Relaxed point defects in B7N7As3Ge3 (P3)

Each is one defect in a periodic cell, named by the atoms that it adds and removes. Nearby atoms may have rearranged, and its site needn't be the most stable one. Unless it was free, the lattice is the bulk crystal's, which may come from another functional.

Ga in place of one Ge atom (As18B42GaGe17N42, atomic moments summing to 0.5 μB), loosely relaxed in r2SCAN+rVV10:
120
Lattice="9.8965 5.7137 0 0 11.4275 0 0 0 14.9164" pbc="T T T"
B 0.472 1.355 1.618
N 1.885 1.629 1.638
B 2.357 2.989 1.637
N 3.771 3.262 1.636
B 0.001 3.805 1.64
N 1.415 4.077 1.634
B 4.242 4.622 1.617
N 5.656 4.894 1.633
B 1.887 5.437 1.616
B 8.485 5.438 1.615
N 3.3 5.71 1.586
B 6.127 6.254 1.634
N 0.944 6.526 1.633
N 7.541 6.526 1.632
B 3.771 7.069 1.617
N 5.184 7.343 1.634
B 1.415 7.886 1.636
B 8.012 7.886 1.635
N 2.828 8.158 1.637
N 9.426 8.158 1.635
B 5.656 8.703 1.638
N 0.472 8.975 1.634
N 7.07 8.975 1.636
B 3.3 9.519 1.644
N 4.714 9.791 1.639
B 0.943 10.336 1.618
B 7.541 10.336 1.621
N 2.357 10.608 1.638
N 8.954 10.608 1.635
B 5.186 11.151 1.623
N 0.001 11.424 1.587
N 6.599 11.424 1.595
B 2.828 11.968 1.64
B 9.426 11.967 1.636
N 4.242 12.239 1.639
B 7.069 12.783 1.622
N 8.483 13.056 1.636
B 4.713 13.6 1.64
N 6.127 13.872 1.639
B 8.955 14.416 1.635
B 6.599 15.233 1.64
N 8.013 15.505 1.634
As 3.299 5.715 5.118
As 0.004 7.62 5.124
As 6.602 7.617 5.131
As 3.308 9.527 5.131
As 9.891 9.525 5.112
As 0 11.426 5.126
As 6.585 11.423 5.142
As 3.305 13.329 5.139
As 6.597 15.234 5.131
Ge 1.106 1.899 6.23
Ge 4.395 3.797 6.227
Ge 1.098 5.712 6.227
Ge 7.688 5.714 6.23
Ge 4.393 7.615 6.224
Ge 1.098 9.515 6.233
Ge 7.694 9.524 6.228
Ge 7.688 13.323 6.222
Ge 4.399 11.429 6.278
Ge 1.116 1.905 8.703
Ge 4.379 3.795 8.692
Ge 1.097 5.709 8.696
Ge 7.702 5.71 8.683
Ge 4.387 7.624 8.696
Ge 1.103 9.514 8.698
Ge 7.688 9.535 8.694
Ge 7.703 13.316 8.693
Ga 4.404 11.431 8.767
As 0.002 0.001 9.774
As 3.286 1.924 9.775
As 6.594 3.809 9.769
As 3.301 5.713 9.778
As 0.005 7.619 9.785
As 6.604 7.621 9.785
As 3.28 9.504 9.768
As 9.891 9.518 9.784
As 6.62 11.427 9.773
N 0.47 1.37 13.267
B 1.883 1.643 13.266
N 2.354 3.003 13.275
B 3.768 3.274 13.266
N 6.596 3.818 13.313
B 1.411 4.09 13.288
N 4.24 4.634 13.266
B 5.653 4.906 13.282
N 1.883 5.451 13.267
N 8.48 5.451 13.265
B 3.297 5.723 13.259
B 9.895 5.723 13.258
N 6.124 6.266 13.264
B 0.94 6.539 13.264
B 7.538 6.539 13.264
N 3.768 7.084 13.263
B 5.182 7.356 13.262
N 1.412 7.899 13.263
N 8.01 7.899 13.269
B 2.826 8.173 13.278
B 9.424 8.173 13.286
N 5.653 8.716 13.266
B 0.47 8.988 13.261
B 7.067 8.988 13.267
N 3.297 9.532 13.309
N 9.895 9.532 13.319
B 4.71 9.805 13.28
N 0.941 10.348 13.262
N 7.539 10.347 13.272
B 2.355 10.62 13.278
B 8.952 10.62 13.287
N 5.182 11.164 13.262
B 6.596 11.437 13.26
N 2.825 11.98 13.262
N 9.423 11.98 13.268
B 4.239 12.253 13.26
N 7.067 12.797 13.267
B 8.481 13.069 13.264
N 4.711 13.613 13.265
B 6.125 13.886 13.282
N 8.952 14.43 13.265
B 8.009 15.518 13.282
